Relaxed structures from a DFT study of an adlayer of NH on N/Ti-terminated TiN(100)

They can include metastable forms and reference structures, such as a clean host or a free molecule. Learned potentials proposed many of the starting structures, and made any amorphous part.

A slab (HN49Ti48), relaxed in rev-vdW-DF2 with the first 48 atoms held:
98
Lattice="10.7848 0 0 -4.148 9.9552 0 0 0 22.5" pbc="T T F"
N 0.01 0 6
Ti 2.084 0.415 6
N 4.158 0.83 6
Ti 6.232 1.244 6
N 8.306 1.659 6
Ti -0.405 2.074 6
N 1.669 2.489 6
Ti 3.743 2.904 6
N 5.817 3.318 6
Ti 7.891 3.733 6
N -0.82 4.148 6
Ti 1.254 4.563 6
N 3.328 4.978 6
Ti 5.402 5.392 6
N 7.476 5.807 6
Ti -1.234 6.222 6
N 0.84 6.637 6
Ti 2.914 7.052 6
N 4.988 7.466 6
Ti 7.062 7.881 6
N -1.649 8.296 6
Ti 0.425 8.711 6
N 2.499 9.126 6
Ti 4.573 9.54 6
Ti 0.01 0 8.115
N 2.084 0.415 8.115
Ti 4.158 0.83 8.115
N 6.232 1.244 8.115
Ti 8.306 1.659 8.115
N -0.405 2.074 8.115
Ti 1.669 2.489 8.115
N 3.743 2.904 8.115
Ti 5.817 3.318 8.115
N 7.891 3.733 8.115
Ti -0.82 4.148 8.115
N 1.254 4.563 8.115
Ti 3.328 4.978 8.115
N 5.402 5.392 8.115
Ti 7.476 5.807 8.115
N -1.234 6.222 8.115
Ti 0.84 6.637 8.115
N 2.914 7.052 8.115
Ti 4.988 7.466 8.115
N 7.062 7.881 8.115
Ti -1.649 8.296 8.115
N 0.425 8.711 8.115
Ti 2.499 9.126 8.115
N 4.573 9.54 8.115
N 0.011 0.001 10.247
Ti 2.091 0.421 10.224
N 4.16 0.828 10.241
Ti 6.229 1.232 10.219
N 8.307 1.652 10.249
Ti -0.402 2.083 10.224
N 1.669 2.489 10.245
Ti 3.74 2.894 10.224
N 5.816 3.326 10.249
Ti 7.894 3.746 10.219
N -0.822 4.149 10.241
Ti 1.247 4.557 10.224
N 3.328 4.977 10.247
Ti 5.397 5.444 10.222
N 7.472 5.81 10.246
Ti -1.245 6.214 10.219
N 0.847 6.639 10.249
Ti 2.963 7.066 10.222
N 4.988 7.466 10.242
Ti 7.012 7.867 10.222
N -1.657 8.294 10.249
Ti 0.435 8.719 10.219
N 2.504 9.122 10.246
Ti 4.578 9.489 10.222
Ti 4.162 0.827 12.238
Ti 8.306 1.668 12.233
Ti 1.669 2.489 12.24
Ti 5.817 3.309 12.233
Ti -0.823 4.15 12.238
Ti 3.332 4.983 12.239
Ti 7.468 5.813 12.241
Ti 0.831 6.633 12.233
Ti -1.641 8.3 12.233
Ti 2.507 9.12 12.241
Ti -4.142 9.95 12.239
N 5.404 5.371 12.344
N 2.893 7.045 12.344
N 7.082 7.888 12.345
N 4.571 9.562 12.344
N 2.083 0.411 12.385
N 6.238 1.244 12.383
N -0.408 2.072 12.386
N 3.746 2.906 12.386
N 7.886 3.734 12.383
N 1.255 4.566 12.386
N -1.237 6.227 12.383
N 0.428 8.706 12.383
Ti 4.987 7.466 12.836
N 4.985 7.466 14.554
H 4.984 7.465 15.575

A slab (HN49Ti48), relaxed in rev-vdW-DF2 with the first 48 atoms held:
98
Lattice="10.7848 0 0 -4.148 9.9552 0 0 0 22.5" pbc="T T F"
N 0.01 0 6
Ti 2.084 0.415 6
N 4.158 0.83 6
Ti 6.232 1.244 6
N 8.306 1.659 6
Ti -0.405 2.074 6
N 1.669 2.489 6
Ti 3.743 2.904 6
N 5.817 3.318 6
Ti 7.891 3.733 6
N -0.82 4.148 6
Ti 1.254 4.563 6
N 3.328 4.978 6
Ti 5.402 5.392 6
N 7.476 5.807 6
Ti -1.234 6.222 6
N 0.84 6.637 6
Ti 2.914 7.052 6
N 4.988 7.466 6
Ti 7.062 7.881 6
N -1.649 8.296 6
Ti 0.425 8.711 6
N 2.499 9.126 6
Ti 4.573 9.54 6
Ti 0.01 0 8.115
N 2.084 0.415 8.115
Ti 4.158 0.83 8.115
N 6.232 1.244 8.115
Ti 8.306 1.659 8.115
N -0.405 2.074 8.115
Ti 1.669 2.489 8.115
N 3.743 2.904 8.115
Ti 5.817 3.318 8.115
N 7.891 3.733 8.115
Ti -0.82 4.148 8.115
N 1.254 4.563 8.115
Ti 3.328 4.978 8.115
N 5.402 5.392 8.115
Ti 7.476 5.807 8.115
N -1.234 6.222 8.115
Ti 0.84 6.637 8.115
N 2.914 7.052 8.115
Ti 4.988 7.466 8.115
N 7.062 7.881 8.115
Ti -1.649 8.296 8.115
N 0.425 8.711 8.115
Ti 2.499 9.126 8.115
N 4.573 9.54 8.115
Ti 2.042 0.405 10.235
Ti 6.269 1.254 10.231
Ti -0.426 2.043 10.223
N 1.679 2.496 10.235
Ti 3.773 2.911 10.217
N 5.834 3.308 10.249
Ti 7.898 3.69 10.234
N -0.817 4.16 10.235
Ti 1.266 4.58 10.213
N 3.335 4.975 10.239
Ti 5.407 5.364 10.219
Ti -1.239 6.252 10.217
N 0.835 6.641 10.239
Ti 2.904 7.038 10.215
N 4.986 7.457 10.236
Ti 7.057 7.919 10.231
N -1.666 8.308 10.249
Ti 0.397 8.704 10.219
N 2.491 9.12 10.236
Ti 4.594 9.573 10.2
N 0.003 0.004 10.295
N 4.157 0.83 10.251
N 8.313 1.654 10.295
N 7.477 5.806 10.251
Ti 4.161 0.829 12.235
N -0.314 2.21 12.235
Ti 1.689 2.51 12.216
Ti -0.808 4.175 12.216
Ti 3.339 4.976 12.232
Ti 7.475 5.81 12.235
Ti 0.834 6.646 12.232
Ti 4.976 7.442 12.217
Ti 2.481 9.106 12.217
N 4.501 9.433 12.213
Ti 5.844 3.302 12.252
Ti -1.674 8.315 12.252
N 2.062 0.434 12.402
N 6.248 1.227 12.397
N 3.76 2.899 12.384
N 7.917 3.72 12.402
N 1.267 4.582 12.374
N 5.416 5.383 12.387
N -1.245 6.235 12.384
N 2.906 7.041 12.376
N 7.04 7.889 12.397
N 0.411 8.72 12.387
Ti 10.698 0.045 12.505
Ti 8.386 1.587 12.507
N 9.542 0.819 13.996
H 10.031 1.551 14.54

A slab (H4N52Ti48), relaxed in rev-vdW-DF2 with the first 48 atoms held:
104
Lattice="10.7848 0 0 -4.148 9.9552 0 0 0 22.5" pbc="T T F"
N 0.01 0 6
Ti 2.084 0.415 6
N 4.158 0.83 6
Ti 6.232 1.244 6
N 8.306 1.659 6
Ti -0.405 2.074 6
N 1.669 2.489 6
Ti 3.743 2.904 6
N 5.817 3.318 6
Ti 7.891 3.733 6
N -0.82 4.148 6
Ti 1.254 4.563 6
N 3.328 4.978 6
Ti 5.402 5.392 6
N 7.476 5.807 6
Ti -1.234 6.222 6
N 0.84 6.637 6
Ti 2.914 7.052 6
N 4.988 7.466 6
Ti 7.062 7.881 6
N -1.649 8.296 6
Ti 0.425 8.711 6
N 2.499 9.126 6
Ti 4.573 9.54 6
Ti 0.01 0 8.115
N 2.084 0.415 8.115
Ti 4.158 0.83 8.115
N 6.232 1.244 8.115
Ti 8.306 1.659 8.115
N -0.405 2.074 8.115
Ti 1.669 2.489 8.115
N 3.743 2.904 8.115
Ti 5.817 3.318 8.115
N 7.891 3.733 8.115
Ti -0.82 4.148 8.115
N 1.254 4.563 8.115
Ti 3.328 4.978 8.115
N 5.402 5.392 8.115
Ti 7.476 5.807 8.115
N -1.234 6.222 8.115
Ti 0.84 6.637 8.115
N 2.914 7.052 8.115
Ti 4.988 7.466 8.115
N 7.062 7.881 8.115
Ti -1.649 8.296 8.115
N 0.425 8.711 8.115
Ti 2.499 9.126 8.115
N 4.573 9.54 8.115
Ti 2.132 0.415 10.216
N 4.164 0.825 10.222
Ti 6.232 1.244 10.25
N 8.299 1.663 10.222
Ti -0.453 2.073 10.215
Ti 3.761 2.859 10.216
Ti 7.891 3.733 10.25
Ti 1.236 4.607 10.216
Ti 5.45 5.393 10.216
N 7.483 5.803 10.222
Ti -1.235 6.222 10.25
N 0.833 6.641 10.222
Ti 2.865 7.051 10.215
Ti 7.079 7.836 10.216
Ti 0.425 8.711 10.25
Ti 4.555 9.585 10.215
N 1.662 2.493 10.258
N 5.819 3.317 10.265
N -0.822 4.149 10.265
N 3.336 4.973 10.258
N 4.98 7.471 10.258
N -1.647 8.294 10.265
N 2.496 9.127 10.265
N -4.131 9.95 10.259
Ti 0.004 0.003 12.232
Ti 1.675 2.485 12.231
Ti 3.323 4.981 12.232
Ti 4.993 7.462 12.231
N 2.053 0.41 12.327
N 6.232 1.244 12.318
N -0.374 2.078 12.327
N 3.735 2.933 12.327
Ti 5.828 3.31 12.259
N 7.891 3.733 12.318
Ti -0.831 4.155 12.259
N 1.263 4.532 12.327
N 5.371 5.388 12.327
N -1.234 6.222 12.318
N 2.945 7.055 12.327
N 7.053 7.911 12.327
Ti -1.638 8.288 12.259
N 0.425 8.71 12.317
Ti 2.487 9.133 12.259
N 4.581 9.509 12.327
Ti 4.151 0.834 12.815
Ti 8.314 1.654 12.816
Ti 7.469 5.812 12.815
Ti 0.847 6.631 12.815
N 4.144 0.839 14.524
N 8.326 1.646 14.524
N 7.462 5.817 14.524
N 0.858 6.627 14.524
H 4.192 0.809 15.544
H 8.288 1.674 15.545
H 7.508 5.788 15.544
H 0.819 6.654 15.545

A slab (H4N52Ti48), relaxed in rev-vdW-DF2 with the first 48 atoms held:
104
Lattice="10.7848 0 0 -4.148 9.9552 0 0 0 22.5" pbc="T T F"
N 0.01 0 6
Ti 2.084 0.415 6
N 4.158 0.83 6
Ti 6.232 1.244 6
N 8.306 1.659 6
Ti -0.405 2.074 6
N 1.669 2.489 6
Ti 3.743 2.904 6
N 5.817 3.318 6
Ti 7.891 3.733 6
N -0.82 4.148 6
Ti 1.254 4.563 6
N 3.328 4.978 6
Ti 5.402 5.392 6
N 7.476 5.807 6
Ti -1.234 6.222 6
N 0.84 6.637 6
Ti 2.914 7.052 6
N 4.988 7.466 6
Ti 7.062 7.881 6
N -1.649 8.296 6
Ti 0.425 8.711 6
N 2.499 9.126 6
Ti 4.573 9.54 6
Ti 0.01 0 8.115
N 2.084 0.415 8.115
Ti 4.158 0.83 8.115
N 6.232 1.244 8.115
Ti 8.306 1.659 8.115
N -0.405 2.074 8.115
Ti 1.669 2.489 8.115
N 3.743 2.904 8.115
Ti 5.817 3.318 8.115
N 7.891 3.733 8.115
Ti -0.82 4.148 8.115
N 1.254 4.563 8.115
Ti 3.328 4.978 8.115
N 5.402 5.392 8.115
Ti 7.476 5.807 8.115
N -1.234 6.222 8.115
Ti 0.84 6.637 8.115
N 2.914 7.052 8.115
Ti 4.988 7.466 8.115
N 7.062 7.881 8.115
Ti -1.649 8.296 8.115
N 0.425 8.711 8.115
Ti 2.499 9.126 8.115
N 4.573 9.54 8.115
N 0.011 0.001 10.226
Ti 2.081 0.423 10.238
N 4.151 0.828 10.23
Ti 6.19 1.222 10.214
Ti -0.396 2.074 10.238
Ti 3.744 2.841 10.209
Ti 7.951 3.746 10.206
N -0.818 4.141 10.23
Ti 1.196 4.539 10.209
Ti 5.408 5.446 10.208
Ti -1.239 6.175 10.214
Ti 2.961 7.077 10.208
N 4.99 7.471 10.249
Ti 7.008 7.914 10.242
Ti 0.414 8.771 10.206
Ti 4.624 9.504 10.242
N 8.303 1.651 10.268
N 1.669 2.489 10.266
N 5.821 3.323 10.255
N 3.324 4.97 10.257
N 7.476 5.816 10.261
N 0.842 6.642 10.255
N -1.655 8.29 10.268
N 2.507 9.129 10.261
Ti 8.32 1.668 12.244
Ti 5.81 3.308 12.225
Ti 3.331 4.981 12.226
Ti 7.481 5.806 12.246
Ti 0.833 6.626 12.225
Ti -1.647 8.313 12.244
Ti 2.496 9.129 12.246
N 2.094 0.415 12.297
N 6.261 1.25 12.324
N -0.409 2.083 12.297
Ti 1.667 2.486 12.261
N 3.742 2.931 12.33
N 7.865 3.726 12.329
N 1.28 4.572 12.33
N 5.408 5.354 12.315
N -1.24 6.251 12.324
N 2.876 7.042 12.315
N 7.103 7.851 12.329
N 0.428 8.684 12.329
N 4.529 9.567 12.329
Ti 0.028 0.028 12.802
Ti 4.163 0.832 12.808
Ti -0.819 4.153 12.808
Ti 4.963 7.43 12.788
N 0.117 0.163 14.499
N 4.163 0.83 14.518
N -0.821 4.152 14.519
N 4.904 7.341 14.493
H 0.188 0.271 15.513
H 4.124 0.819 15.539
H -0.816 4.11 15.539
H 4.907 7.343 15.514

A slab (H4N52Ti48), relaxed in rev-vdW-DF2 with the first 48 atoms held:
104
Lattice="10.7848 0 0 -4.148 9.9552 0 0 0 22.5" pbc="T T F"
N 0.01 0 6
Ti 2.084 0.415 6
N 4.158 0.83 6
Ti 6.232 1.244 6
N 8.306 1.659 6
Ti -0.405 2.074 6
N 1.669 2.489 6
Ti 3.743 2.904 6
N 5.817 3.318 6
Ti 7.891 3.733 6
N -0.82 4.148 6
Ti 1.254 4.563 6
N 3.328 4.978 6
Ti 5.402 5.392 6
N 7.476 5.807 6
Ti -1.234 6.222 6
N 0.84 6.637 6
Ti 2.914 7.052 6
N 4.988 7.466 6
Ti 7.062 7.881 6
N -1.649 8.296 6
Ti 0.425 8.711 6
N 2.499 9.126 6
Ti 4.573 9.54 6
Ti 0.01 0 8.115
N 2.084 0.415 8.115
Ti 4.158 0.83 8.115
N 6.232 1.244 8.115
Ti 8.306 1.659 8.115
N -0.405 2.074 8.115
Ti 1.669 2.489 8.115
N 3.743 2.904 8.115
Ti 5.817 3.318 8.115
N 7.891 3.733 8.115
Ti -0.82 4.148 8.115
N 1.254 4.563 8.115
Ti 3.328 4.978 8.115
N 5.402 5.392 8.115
Ti 7.476 5.807 8.115
N -1.234 6.222 8.115
Ti 0.84 6.637 8.115
N 2.914 7.052 8.115
Ti 4.988 7.466 8.115
N 7.062 7.881 8.115
Ti -1.649 8.296 8.115
N 0.425 8.711 8.115
Ti 2.499 9.126 8.115
N 4.573 9.54 8.115
Ti 2.063 0.49 10.229
Ti 6.242 1.252 10.23
N 8.293 1.653 10.21
N 1.663 2.484 10.197
N 5.824 3.321 10.245
Ti 7.925 3.68 10.195
N 3.335 4.974 10.241
Ti 5.418 5.391 10.215
N 7.491 5.803 10.248
Ti -1.216 6.201 10.227
N 0.843 6.636 10.25
Ti 2.907 7.062 10.221
N 4.986 7.477 10.245
Ti 7.058 7.909 10.204
N -1.652 8.303 10.248
Ti 0.413 8.767 10.225
Ti 4.563 9.593 10.209
N 4.155 0.837 10.274
Ti -0.405 2.054 10.29
Ti 3.706 2.856 10.257
N -0.803 4.132 10.286
Ti 1.266 4.473 10.261
N 2.495 9.133 10.252
N 6.637 9.949 10.27
N 2.06 0.394 12.23
N -0.562 2.044 12.229
Ti 5.849 3.34 12.231
Ti 3.417 4.988 12.209
Ti 7.495 5.818 12.227
Ti 0.834 6.727 12.224
Ti 4.987 7.456 12.229
Ti -1.659 8.272 12.224
Ti 2.502 9.13 12.243
N 6.201 1.256 12.343
N 3.846 2.984 12.271
N 7.921 3.759 12.33
Ti -0.812 4.039 12.327
N 1.298 4.641 12.393
N 5.439 5.394 12.385
N -1.213 6.224 12.395
N 2.915 7.063 12.384
N 7.064 7.87 12.358
N 0.409 8.743 12.404
N 4.556 9.513 12.37
Ti 6.569 9.921 12.44
Ti 4.175 0.878 12.545
Ti 8.244 1.656 12.833
N 1.003 3.82 13.545
Ti 1.716 1.727 13.622
N 0.428 0.59 14.316
N 3.456 1.264 14.343
H 1.056 4.414 14.388
N 8.23 1.73 14.56
H 10.35 0.907 14.8
H 3.555 0.591 15.115
H 8.077 1.833 15.565

A slab (H4N52Ti48), relaxed in rev-vdW-DF2 with the first 48 atoms held:
104
Lattice="10.7848 0 0 -4.148 9.9552 0 0 0 22.5" pbc="T T F"
N 0.01 0 6
Ti 2.084 0.415 6
N 4.158 0.83 6
Ti 6.232 1.244 6
N 8.306 1.659 6
Ti -0.405 2.074 6
N 1.669 2.489 6
Ti 3.743 2.904 6
N 5.817 3.318 6
Ti 7.891 3.733 6
N -0.82 4.148 6
Ti 1.254 4.563 6
N 3.328 4.978 6
Ti 5.402 5.392 6
N 7.476 5.807 6
Ti -1.234 6.222 6
N 0.84 6.637 6
Ti 2.914 7.052 6
N 4.988 7.466 6
Ti 7.062 7.881 6
N -1.649 8.296 6
Ti 0.425 8.711 6
N 2.499 9.126 6
Ti 4.573 9.54 6
Ti 0.01 0 8.115
N 2.084 0.415 8.115
Ti 4.158 0.83 8.115
N 6.232 1.244 8.115
Ti 8.306 1.659 8.115
N -0.405 2.074 8.115
Ti 1.669 2.489 8.115
N 3.743 2.904 8.115
Ti 5.817 3.318 8.115
N 7.891 3.733 8.115
Ti -0.82 4.148 8.115
N 1.254 4.563 8.115
Ti 3.328 4.978 8.115
N 5.402 5.392 8.115
Ti 7.476 5.807 8.115
N -1.234 6.222 8.115
Ti 0.84 6.637 8.115
N 2.914 7.052 8.115
Ti 4.988 7.466 8.115
N 7.062 7.881 8.115
Ti -1.649 8.296 8.115
N 0.425 8.711 8.115
Ti 2.499 9.126 8.115
N 4.573 9.54 8.115
Ti 2.135 0.373 10.235
N 4.164 0.822 10.227
Ti 6.23 1.246 10.247
N 8.3 1.657 10.232
Ti -0.444 2.051 10.213
Ti 3.76 2.86 10.209
Ti 7.903 3.671 10.216
Ti 1.25 4.611 10.214
N 3.328 4.972 10.249
Ti 5.389 5.375 10.206
Ti -1.189 6.279 10.235
N 0.834 6.649 10.241
Ti 2.845 7.048 10.207
Ti 7.114 7.909 10.202
Ti 4.564 9.601 10.205
N 0.019 0.002 10.259
N 1.665 2.487 10.261
N 5.819 3.316 10.256
N -0.822 4.154 10.256
N 7.482 5.801 10.26
N 4.984 7.471 10.251
N -1.642 8.297 10.258
Ti 0.38 8.709 10.307
N 2.49 9.126 10.273
Ti 0 0.003 12.244
Ti 1.678 2.486 12.23
Ti 5.824 3.315 12.249
Ti -0.825 4.149 12.239
Ti 3.334 4.983 12.232
Ti 7.466 5.804 12.231
Ti 4.987 7.457 12.213
N 2.043 0.453 12.316
N 6.243 1.251 12.305
N -0.372 2.079 12.325
N 3.733 2.937 12.31
N 7.892 3.756 12.331
N 1.264 4.525 12.314
N -1.259 6.17 12.321
N 2.946 7.061 12.318
N 7.018 7.873 12.303
N 0.472 8.725 12.335
Ti 2.5 9.136 12.261
N 4.581 9.514 12.332
N 5.401 5.396 12.37
Ti 4.181 0.871 12.822
Ti 8.314 1.661 12.812
Ti 0.881 6.613 12.813
Ti -1.7 8.285 12.763
N 4.258 1.036 14.52
N 8.321 1.655 14.523
N 1.002 6.519 14.514
N -1.824 8.28 14.465
H 4.344 1.099 15.536
H 8.291 1.64 15.544
H 1.031 6.511 15.535
H -1.801 8.316 15.485

A slab (H6N54Ti48), relaxed in rev-vdW-DF2 with the first 48 atoms held:
108
Lattice="10.7848 0 0 -4.148 9.9552 0 0 0 22.5" pbc="T T F"
N 0.01 0 6
Ti 2.084 0.415 6
N 4.158 0.83 6
Ti 6.232 1.244 6
N 8.306 1.659 6
Ti -0.405 2.074 6
N 1.669 2.489 6
Ti 3.743 2.904 6
N 5.817 3.318 6
Ti 7.891 3.733 6
N -0.82 4.148 6
Ti 1.254 4.563 6
N 3.328 4.978 6
Ti 5.402 5.392 6
N 7.476 5.807 6
Ti -1.234 6.222 6
N 0.84 6.637 6
Ti 2.914 7.052 6
N 4.988 7.466 6
Ti 7.062 7.881 6
N -1.649 8.296 6
Ti 0.425 8.711 6
N 2.499 9.126 6
Ti 4.573 9.54 6
Ti 0.01 0 8.115
N 2.084 0.415 8.115
Ti 4.158 0.83 8.115
N 6.232 1.244 8.115
Ti 8.306 1.659 8.115
N -0.405 2.074 8.115
Ti 1.669 2.489 8.115
N 3.743 2.904 8.115
Ti 5.817 3.318 8.115
N 7.891 3.733 8.115
Ti -0.82 4.148 8.115
N 1.254 4.563 8.115
Ti 3.328 4.978 8.115
N 5.402 5.392 8.115
Ti 7.476 5.807 8.115
N -1.234 6.222 8.115
Ti 0.84 6.637 8.115
N 2.914 7.052 8.115
Ti 4.988 7.466 8.115
N 7.062 7.881 8.115
Ti -1.649 8.296 8.115
N 0.425 8.711 8.115
Ti 2.499 9.126 8.115
N 4.573 9.54 8.115
Ti 2.067 0.499 10.219
Ti 6.25 1.196 10.23
N 8.296 1.645 10.217
N 1.667 2.488 10.201
Ti 3.708 2.849 10.219
N 5.84 3.308 10.242
Ti 7.94 3.672 10.179
Ti 5.408 5.398 10.188
N 7.491 5.799 10.234
Ti -1.216 6.206 10.223
Ti 2.912 7.091 10.223
Ti 7.032 7.908 10.179
N -1.66 8.31 10.244
Ti 0.448 8.784 10.21
Ti 4.525 9.565 10.235
N 4.155 0.84 10.275
Ti -0.396 2.052 10.279
N -0.796 4.135 10.286
Ti 1.28 4.476 10.261
N 3.339 4.976 10.273
N 0.838 6.641 10.252
N 4.983 7.472 10.28
N 2.492 9.127 10.265
N 6.628 9.946 10.264
N 2.043 0.404 12.228
N -0.525 2.049 12.222
Ti 5.891 3.319 12.204
Ti 7.512 5.807 12.202
Ti 0.71 6.754 12.212
Ti -1.697 8.298 12.203
N 6.196 1.29 12.347
N 3.845 2.986 12.264
N 7.93 3.759 12.297
Ti -0.8 4.039 12.334
Ti 3.471 4.883 12.282
N 5.492 5.341 12.287
Ti 5.022 7.458 12.315
N 0.339 8.757 12.34
N 1.301 4.688 12.408
N -1.236 6.227 12.403
N 2.837 7.116 12.364
N 7.038 7.863 12.359
N 4.583 9.511 12.38
Ti 6.567 9.918 12.449
Ti 4.129 0.899 12.566
Ti 8.283 1.699 12.822
Ti 2.421 9.21 12.767
N 3.51 6.573 13.517
Ti 1.658 1.75 13.616
N 1.003 3.852 13.55
N 0.403 0.582 14.318
N 3.402 1.311 14.338
H 3.134 7.061 14.35
H 1.061 4.435 14.399
N 8.356 1.926 14.534
N 2.34 9.097 14.49
H 10.315 0.906 14.785
H 3.573 0.653 15.11
H 8.243 2.129 15.529
H 2.297 9.299 15.491

A slab (H6N54Ti48), relaxed in rev-vdW-DF2 with the first 48 atoms held:
108
Lattice="10.7848 0 0 -4.148 9.9552 0 0 0 22.5" pbc="T T F"
N 0.01 0 6
Ti 2.084 0.415 6
N 4.158 0.83 6
Ti 6.232 1.244 6
N 8.306 1.659 6
Ti -0.405 2.074 6
N 1.669 2.489 6
Ti 3.743 2.904 6
N 5.817 3.318 6
Ti 7.891 3.733 6
N -0.82 4.148 6
Ti 1.254 4.563 6
N 3.328 4.978 6
Ti 5.402 5.392 6
N 7.476 5.807 6
Ti -1.234 6.222 6
N 0.84 6.637 6
Ti 2.914 7.052 6
N 4.988 7.466 6
Ti 7.062 7.881 6
N -1.649 8.296 6
Ti 0.425 8.711 6
N 2.499 9.126 6
Ti 4.573 9.54 6
Ti 0.01 0 8.115
N 2.084 0.415 8.115
Ti 4.158 0.83 8.115
N 6.232 1.244 8.115
Ti 8.306 1.659 8.115
N -0.405 2.074 8.115
Ti 1.669 2.489 8.115
N 3.743 2.904 8.115
Ti 5.817 3.318 8.115
N 7.891 3.733 8.115
Ti -0.82 4.148 8.115
N 1.254 4.563 8.115
Ti 3.328 4.978 8.115
N 5.402 5.392 8.115
Ti 7.476 5.807 8.115
N -1.234 6.222 8.115
Ti 0.84 6.637 8.115
N 2.914 7.052 8.115
Ti 4.988 7.466 8.115
N 7.062 7.881 8.115
Ti -1.649 8.296 8.115
N 0.425 8.711 8.115
Ti 2.499 9.126 8.115
N 4.573 9.54 8.115
N 0.01 0 10.224
Ti 2.086 0.406 10.243
N 4.158 0.83 10.197
Ti 6.23 1.254 10.243
N 8.306 1.659 10.224
Ti 3.752 2.905 10.243
Ti 7.882 3.732 10.243
N 3.329 4.977 10.224
Ti 5.404 5.383 10.243
N 7.476 5.807 10.197
Ti -1.237 6.231 10.243
N 0.839 6.637 10.224
Ti 7.071 7.883 10.243
Ti 0.416 8.709 10.243
Ti -0.438 2.024 10.25
N 1.664 2.493 10.278
N 5.817 3.318 10.28
N -0.814 4.144 10.278
Ti 1.288 4.612 10.25
Ti 2.881 7.002 10.25
N 4.982 7.47 10.278
N -1.649 8.296 10.279
N 2.504 9.122 10.278
Ti 4.606 9.59 10.25
N 2.09 0.418 12.29
N 6.226 1.241 12.29
N -0.376 2.117 12.316
Ti 1.679 2.482 12.261
N 3.743 2.897 12.29
Ti 5.817 3.318 12.282
N 7.892 3.74 12.29
Ti -0.83 4.155 12.261
N 1.226 4.519 12.316
N 5.408 5.395 12.29
N -1.24 6.219 12.29
N 2.942 7.095 12.316
Ti 4.998 7.46 12.261
N 7.061 7.875 12.29
Ti -1.649 8.296 12.282
N 0.425 8.717 12.29
Ti 2.488 9.132 12.261
N 4.544 9.497 12.316
Ti 4.158 0.829 12.798
Ti 8.274 1.681 12.787
Ti 3.36 4.956 12.788
Ti 7.477 5.807 12.798
Ti 0.808 6.658 12.787
Ti -4.106 9.934 12.788
N 4.159 0.829 14.504
N 8.161 1.757 14.485
N 3.477 4.878 14.485
N 7.477 5.806 14.504
N 0.695 6.733 14.484
N -3.991 9.858 14.485
H 4.159 0.829 15.525
H 8.083 1.81 15.502
H 3.56 4.822 15.502
H 7.477 5.806 15.525
H 0.616 6.783 15.502
H -3.911 9.805 15.502

A slab (H6N54Ti48), relaxed in rev-vdW-DF2 with the first 48 atoms held:
108
Lattice="10.7848 0 0 -4.148 9.9552 0 0 0 22.5" pbc="T T F"
N 0.01 0 6
Ti 2.084 0.415 6
N 4.158 0.83 6
Ti 6.232 1.244 6
N 8.306 1.659 6
Ti -0.405 2.074 6
N 1.669 2.489 6
Ti 3.743 2.904 6
N 5.817 3.318 6
Ti 7.891 3.733 6
N -0.82 4.148 6
Ti 1.254 4.563 6
N 3.328 4.978 6
Ti 5.402 5.392 6
N 7.476 5.807 6
Ti -1.234 6.222 6
N 0.84 6.637 6
Ti 2.914 7.052 6
N 4.988 7.466 6
Ti 7.062 7.881 6
N -1.649 8.296 6
Ti 0.425 8.711 6
N 2.499 9.126 6
Ti 4.573 9.54 6
Ti 0.01 0 8.115
N 2.084 0.415 8.115
Ti 4.158 0.83 8.115
N 6.232 1.244 8.115
Ti 8.306 1.659 8.115
N -0.405 2.074 8.115
Ti 1.669 2.489 8.115
N 3.743 2.904 8.115
Ti 5.817 3.318 8.115
N 7.891 3.733 8.115
Ti -0.82 4.148 8.115
N 1.254 4.563 8.115
Ti 3.328 4.978 8.115
N 5.402 5.392 8.115
Ti 7.476 5.807 8.115
N -1.234 6.222 8.115
Ti 0.84 6.637 8.115
N 2.914 7.052 8.115
Ti 4.988 7.466 8.115
N 7.062 7.881 8.115
Ti -1.649 8.296 8.115
N 0.425 8.711 8.115
Ti 2.499 9.126 8.115
N 4.573 9.54 8.115
Ti 2.047 0.5 10.22
Ti 6.252 1.244 10.214
N 8.295 1.652 10.198
N 1.661 2.491 10.202
Ti 3.708 2.86 10.225
N 5.835 3.315 10.242
Ti 7.927 3.723 10.208
Ti 5.477 5.401 10.193
N 7.494 5.803 10.218
Ti -1.283 6.191 10.212
Ti 2.931 7.049 10.237
Ti 7.054 7.856 10.202
N -1.664 8.308 10.248
Ti 0.405 8.779 10.214
N 2.493 9.132 10.242
Ti 4.57 9.571 10.215
N 4.147 0.842 10.27
Ti -0.411 2.061 10.278
N -0.801 4.137 10.291
Ti 1.264 4.476 10.258
N 3.345 4.976 10.286
N 0.824 6.644 10.251
N 4.987 7.468 10.284
N 6.634 9.945 10.265
N 2.04 0.406 12.225
N -0.547 2.047 12.223
Ti 5.903 3.318 12.218
Ti 0.72 6.757 12.194
Ti -1.694 8.304 12.218
Ti 2.45 9.223 12.22
N 6.203 1.268 12.344
N 3.843 2.995 12.28
N 7.936 3.723 12.304
Ti -0.814 4.027 12.338
Ti 3.475 4.886 12.291
N 5.472 5.344 12.253
Ti 5.05 7.451 12.316
N 7.038 7.886 12.327
N 1.292 4.697 12.409
N -1.212 6.239 12.352
N 2.822 7.128 12.411
N 0.38 8.761 12.401
N 4.547 9.499 12.381
Ti 6.571 9.933 12.446
Ti 4.139 0.887 12.543
Ti 8.259 1.651 12.83
Ti 7.517 5.794 12.806
N 1.003 3.848 13.546
N 3.539 6.597 13.543
Ti 1.685 1.751 13.617
N 0.408 0.608 14.315
N 3.428 1.274 14.334
H 1.035 4.427 14.399
H 3.138 6.928 14.429
N 7.47 5.793 14.52
N 8.254 1.742 14.555
H 10.322 0.905 14.8
H 3.513 0.607 15.113
H 8.1 1.945 15.545
H 7.423 5.786 15.54
